Relaxed crystal structures

Ti3NiAl2C (Fd-3m), relaxed in r2SCAN:
{"group": "Fd-3m", "origin": 2, "cell": {"a": 11.408}, "sites": [["Ti", "48f", 0.4355, 0.125, 0.125], ["Ni", "16c", 0, 0, 0], ["Al", "32e", 0.2073, 0.2073, 0.2073], ["C", "16d", 0.5, 0.5, 0.5]]}

Ti3NiAl2C (R3m), no spin, relaxed in r2SCAN:
{"group": "R3m", "cell": {"a": 8.102, "c": 19.71}, "sites": [["Ti", "9b", 0.1226, 0.8774, 0], ["Ti", "9b", 0.1309, 0.8691, 0.7511], ["Ti", "9b", 0.2041, 0.7959, 0.2909], ["Ti", "9b", 0.207, 0.793, 0.5439], ["Ni", "3a", 0, 0, 0.3129], ["Ni", "9b", 0.1665, 0.8335, 0.1466], ["Al", "3a", 0, 0, 0.1053], ["Al", "3a", 0, 0, 0.5201], ["Al", "9b", 0.111, 0.889, 0.4113], ["Al", "9b", 0.223, 0.777, 0.8815], ["C", "3a", 0, 0, 0.9337], ["C", "9b", 0.159, 0.841, 0.6486]]}

Ti12Ni4CdAl8C4 (F-43m), no spin, relaxed in r2SCAN:
{"group": "F-43m", "cell": {"a": 11.58}, "sites": [["Ti", "24f", 0.215, 0, 0], ["Ti", "24g", 0.0631, 0.25, 0.25], ["Ni", "16e", 0.6241, 0.6241, 0.6241], ["Cd", "4a", 0, 0, 0], ["Al", "16e", 0.4178, 0.4178, 0.4178], ["Al", "16e", 0.833, 0.833, 0.833], ["C", "16e", 0.1264, 0.1264, 0.1264]]}

MgTi12Ni4Al8C4 (F-43m), no spin, relaxed in r2SCAN:
{"group": "F-43m", "cell": {"a": 11.51}, "sites": [["Mg", "4a", 0, 0, 0], ["Ti", "24f", 0.2128, 0, 0], ["Ti", "24g", 0.0639, 0.25, 0.25], ["Ni", "16e", 0.6243, 0.6243, 0.6243], ["Al", "16e", 0.4176, 0.4176, 0.4176], ["Al", "16e", 0.8332, 0.8332, 0.8332], ["C", "16e", 0.1212, 0.1212, 0.1212]]}
